Relaxed surfaces of CeMnFeB6 (C2/m)

Miller indices refer to the conventional cell with roughly a = 8.8 Å, b = 6.4 Å, c = 6.2 Å, beta = 110.5°. A slab's termination, or an adsorbate's site, needn't be the most stable one. Unless it was free, the lattice is the bulk crystal's, which may come from another functional.

A (11-1) slab (72 B, 12 Ce, 12 Fe and 12 Mn atoms), relaxed in r2SCAN:
108
Lattice="8.8507 0 0 2.1801 8.6526 0 0 0 27.3104" pbc="T T F"
B 4.829 1.455 7.894
B 3.409 2.26 7.896
B 1.494 5.781 7.894
B 8.924 6.586 7.896
B 0.481 1.1 7.996
B 5.996 5.427 7.996
Fe 5.083 3.509 8.122
Ce 8.257 3.687 8.117
Fe 10.599 7.835 8.122
Ce 4.921 8.014 8.117
B 1.804 2.087 8.469
B 7.319 6.413 8.469
B 7.763 1.082 8.65
Mn 2.68 4.138 8.614
B 4.427 5.409 8.65
Mn 8.195 8.464 8.614
B 6.251 1.935 8.706
B 2.915 6.261 8.706
B 1.501 3.107 9.992
B 5.968 3.254 9.973
B 4.429 4.1 9.994
B 7.016 7.434 9.992
B 2.633 7.58 9.973
B 9.944 8.426 9.994
Mn 0.669 1.109 10.123
Mn 6.184 5.435 10.123
Ce 3.856 1.384 10.462
Ce 9.372 5.711 10.462
Fe 7.1 1.697 10.769
B 8.847 3.042 10.846
B 2.878 4.016 10.782
Fe 3.765 6.024 10.769
B 5.512 7.368 10.846
B 8.394 8.343 10.782
B 7.343 3.877 10.896
B 4.007 8.204 10.896
B 1.523 0.864 12.102
B 8.85 1.694 12.117
B 7.038 5.19 12.102
B 5.515 6.02 12.117
B 5.946 0.736 12.22
Fe 1.743 3.041 12.235
B 2.611 5.063 12.22
Fe 7.259 7.367 12.235
Ce 4.971 3.351 12.578
Ce 10.486 7.678 12.578
B 7.333 1.637 12.948
Mn 8.198 3.646 12.903
B 3.998 5.963 12.948
Mn 4.863 7.972 12.903
B 4.426 0.679 13.045
B 9.941 5.006 13.045
B 2.9 1.499 13.069
B 8.415 5.825 13.069
B 2.616 2.827 14.242
B 8.131 7.154 14.242
B 1.09 3.647 14.265
B 6.605 7.973 14.265
Mn 6.168 0.681 14.407
B 7.033 2.69 14.363
Mn 2.833 5.007 14.407
B 3.698 7.016 14.363
Ce 0.545 0.975 14.733
Ce 6.06 5.301 14.733
Fe 3.772 1.285 15.076
B 8.42 3.59 15.091
Fe 9.287 5.612 15.076
B 5.085 7.916 15.091
B 5.516 2.632 15.193
B 3.993 3.462 15.209
B 2.18 6.959 15.193
B 9.508 7.789 15.209
B 7.024 0.449 16.415
B 3.688 4.775 16.415
B 2.637 0.31 16.528
B 5.519 1.285 16.465
Fe 7.266 2.629 16.542
B 8.153 4.636 16.528
B 2.183 5.611 16.465
Fe 3.93 6.955 16.542
Ce 1.659 2.942 16.848
Ce 7.175 7.268 16.848
Mn 4.847 3.218 17.187
Mn 10.362 7.544 17.187
B 1.087 0.227 17.317
B 8.398 1.072 17.337
B 4.015 1.219 17.318
B 6.602 4.553 17.317
B 5.063 5.399 17.337
B 9.53 5.545 17.318
B 8.116 2.391 18.604
B 4.78 6.718 18.604
Mn 2.835 0.189 18.696
B 6.603 3.244 18.66
Mn 8.351 4.515 18.696
B 3.268 7.57 18.66
B 3.712 2.239 18.842
B 9.227 6.566 18.842
Ce 6.109 0.639 19.194
Fe 0.432 0.818 19.188
Ce 2.774 4.965 19.194
Fe 5.947 5.144 19.188
B 5.034 3.226 19.315
B 10.55 7.552 19.315
B 2.107 2.066 19.414
B 9.537 2.872 19.416
B 7.622 6.393 19.414
B 6.201 7.198 19.416

A (011) slab (72 B, 12 Ce, 12 Fe and 12 Mn atoms, net moment 0.1 μB), relaxed in r2SCAN:
108
Lattice="8.8478 0 0 -2.1749 8.6539 0 0 0 27.3175" pbc="T T F"
B 6.255 2.961 7.911
B 7.676 3.767 7.905
B 0.776 7.281 7.912
B 2.197 8.109 7.909
Mn 2.678 0.719 8.025
B 1.747 2.657 8.021
B 5.107 6.973 7.989
Ce 8.338 0.899 8.143
Fe 6.016 5.026 8.118
Ce 2.845 5.222 8.131
B 0.438 3.632 8.474
B 3.786 7.947 8.469
Mn -0.419 5.656 8.615
B 6.675 6.933 8.629
Fe 5.07 1.344 8.67
B 3.325 2.622 8.674
B 4.845 3.455 8.728
B -0.663 7.78 8.688
B 1.789 0.46 9.939
B 6.245 0.309 10.005
B 3.332 1.301 9.984
B 0.737 4.643 10.017
B 5.137 4.785 9.98
B 6.669 5.629 9.987
Fe 1.578 2.64 10.134
Mn 4.919 6.966 10.119
Ce 7.238 2.909 10.464
Ce 1.731 7.24 10.47
B 7.76 0.25 10.847
B 4.868 1.217 10.806
Mn 3.994 3.22 10.764
B -0.639 5.544 10.786
Fe -1.515 7.56 10.768
B 0.428 1.083 10.889
B 2.25 4.573 10.852
B 3.758 5.405 10.891
B 0.724 2.403 12.11
B 2.25 3.229 12.123
B 4.057 6.726 12.101
B 5.585 7.551 12.119
Fe 6.02 0.245 12.246
B 5.152 2.27 12.229
Mn 0.51 4.576 12.233
B -0.355 6.592 12.216
Ce 2.794 0.559 12.58
Ce 6.13 4.884 12.582
Mn 8.415 0.851 12.902
B 3.77 3.165 12.945
Fe 2.908 5.18 12.914
B -1.74 7.499 12.948
B 6.672 2.21 13.05
B 1.161 6.538 13.049
B -0.654 3.033 13.065
B 2.686 7.362 13.08
B -0.363 4.358 14.237
B 5.152 0.033 14.253
B 6.673 0.856 14.268
B 1.162 5.182 14.268
Mn 4.931 2.215 14.415
B 4.063 4.221 14.369
Fe -0.585 6.54 14.404
B -1.447 8.555 14.373
Ce 1.704 2.507 14.738
Ce 5.041 6.836 14.736
B 8.193 0.796 15.088
Fe 7.326 2.821 15.071
B 2.678 5.128 15.101
Mn 1.813 7.144 15.084
B 3.774 0.663 15.207
B 5.586 4.168 15.198
B 7.114 4.994 15.217
B 0.073 8.491 15.195
B 4.071 1.983 16.428
B -1.434 6.315 16.426
B -0.37 1.849 16.511
B 5.586 2.816 16.47
Fe 3.838 4.16 16.549
B 2.963 6.176 16.532
B 0.073 7.147 16.466
Mn -1.671 8.5 16.554
Ce 0.592 4.48 16.848
Ce 6.108 0.157 16.854
Fe 2.921 0.426 17.184
Mn 6.252 4.754 17.198
B 1.166 1.765 17.333
B 7.101 2.757 17.312
B 4.502 6.091 17.33
B 6.034 6.935 17.338
B 1.587 7.077 17.3
B 2.709 2.606 17.379
B 1.173 0.444 18.644
Fe 8.275 1.722 18.648
B 2.986 3.939 18.629
B 6.326 8.265 18.59
B 4.496 4.787 18.689
Mn 2.742 6.064 18.703
B 7.385 3.773 18.849
B 1.885 8.088 18.844
Ce 5.008 2.167 19.175
Ce -0.522 6.498 19.187
Fe 5.155 6.694 19.2
B 2.751 0.409 19.297
Mn 1.82 2.347 19.292
B 6.064 4.747 19.328
B 7.09 0.105 19.406
B 0.126 3.611 19.408
B 1.547 4.439 19.405
B 3.495 7.953 19.413

A (11-2) slab (96 B, 16 Ce, 16 Fe and 16 Mn atoms), relaxed in r2SCAN:
144
Lattice="10.9255 0 0 1.6436 10.8036 0 0 0 26.7597" pbc="T T F"
Ce 5.068 0.435 7.72
Ce 11.393 5.852 7.716
B 3.226 2.604 8.261
B 8.641 2.655 8.327
B 9.495 8.033 8.277
B 3.976 8.096 8.332
B 7.772 1.253 8.544
B 10.177 3.304 8.538
B 3.113 6.67 8.524
B 5.497 8.741 8.531
B 2.411 1.215 8.58
B 4.74 3.173 8.572
B 8.715 6.605 8.561
B 11.006 8.608 8.568
Fe 1.281 2.916 9.246
Mn 3.215 4.592 9.193
Mn 8.698 4.604 9.237
Mn 7.54 8.331 9.194
Fe 6.712 2.888 9.265
Mn 2.059 8.322 9.251
Fe 4.047 10.024 9.28
Fe 9.488 9.99 9.253
B 1.348 0.937 9.893
B 6.796 0.931 9.924
B 5.166 4.202 9.88
B 10.634 4.224 9.913
B 2.147 6.341 9.903
B 7.624 6.33 9.858
B 5.976 9.637 9.919
B 11.442 9.631 9.873
B 6.764 4.845 10.128
B 1.29 4.865 10.148
B 2.118 10.254 10.147
B 7.564 10.267 10.156
Ce 9.669 1.467 10.444
Ce 5.019 6.875 10.447
Ce 4.168 1.511 10.67
Ce 10.452 6.913 10.671
B 2.357 3.622 10.992
B 7.82 3.619 10.98
B 3.178 9.022 10.989
B 8.639 9.02 10.993
B 3.943 4.278 11.239
B 9.408 4.27 11.25
B 7.741 7.55 11.235
B 6.941 2.146 11.273
B 1.471 2.154 11.262
B 2.288 7.549 11.255
B 4.768 9.677 11.277
B 10.226 9.683 11.258
Mn 1.538 0.184 11.974
Mn 6.992 0.183 11.981
Mn 5.877 3.91 11.96
Mn 11.339 3.921 11.976
Fe 2.356 5.592 11.975
Fe 7.829 5.591 11.964
Fe 6.695 9.317 11.979
Fe 12.154 9.308 11.974
B 0.459 1.958 12.712
B 5.936 1.954 12.731
B 4.284 5.241 12.707
B 9.749 5.227 12.733
B 1.298 7.355 12.742
B 6.752 7.361 12.712
B 5.109 10.635 12.742
B 10.567 10.646 12.719
B 5.055 0.481 13.005
B 10.507 0.493 12.966
B 5.865 5.894 12.959
B 11.338 5.882 13.007
Ce 3.253 2.579 13.401
Ce 8.731 2.562 13.361
Ce 4.091 7.958 13.359
Ce 9.538 7.975 13.399
B 1.479 4.642 13.801
B 6.931 4.655 13.752
B 7.763 10.044 13.794
B 2.289 10.055 13.755
B 0.592 3.176 14.048
B 6.047 3.182 14.018
B 8.52 5.31 14.027
B 1.408 8.583 14.028
B 6.886 8.579 14.047
B 3.879 10.705 14.018
B 9.346 10.694 14.041
B 3.06 5.296 14.052
Fe 0.649 1.22 14.781
Fe 6.115 1.228 14.786
Fe 4.988 4.944 14.785
Fe 10.441 4.946 14.795
Mn 1.467 6.626 14.8
Mn 6.93 6.616 14.783
Mn 5.806 10.353 14.785
Mn 11.277 10.354 14.779
B 2.577 0.859 15.483
B 8.044 0.853 15.501
B 5.056 2.987 15.505
B 10.529 2.986 15.524
B 3.401 6.259 15.52
B 8.861 6.267 15.51
B 5.873 8.383 15.498
B 11.329 8.391 15.486
B 4.166 1.515 15.771
B 9.63 1.517 15.766
B 4.988 6.915 15.767
B 10.45 6.918 15.78
Ce 7.817 3.624 16.088
Ce 3.176 9.026 16.09
Ce 2.325 3.662 16.313
Ce 8.6 9.07 16.316
B 5.226 0.282 16.612
B 10.705 0.27 16.603
B 6.054 5.671 16.612
B 11.505 5.691 16.632
B 1.368 0.9 16.841
B 7.636 6.313 16.847
B 11.473 9.606 16.836
B 6.827 0.906 16.886
B 5.197 4.196 16.856
B 10.645 4.207 16.902
B 2.178 6.334 16.879
B 5.995 9.599 16.867
Fe 3.297 0.513 17.48
Fe 8.782 0.547 17.507
Mn 5.286 2.214 17.509
Mn 9.571 5.932 17.523
Fe 6.063 7.62 17.514
Fe 11.557 7.648 17.494
Mn 10.73 2.206 17.566
Mn 4.129 5.945 17.566
B 1.847 1.796 18.229
B 7.264 1.929 18.192
B 4.231 3.867 18.235
B 9.554 3.931 18.199
B 8.092 7.233 18.222
B 2.604 7.363 18.188
B 4.933 9.322 18.18
B 10.498 9.284 18.215
B 3.367 2.44 18.428
B 9.628 7.882 18.433
B 8.775 2.504 18.482
B 4.117 7.933 18.498
Ce 6.877 4.685 19.044
Ce 2.276 10.101 19.04
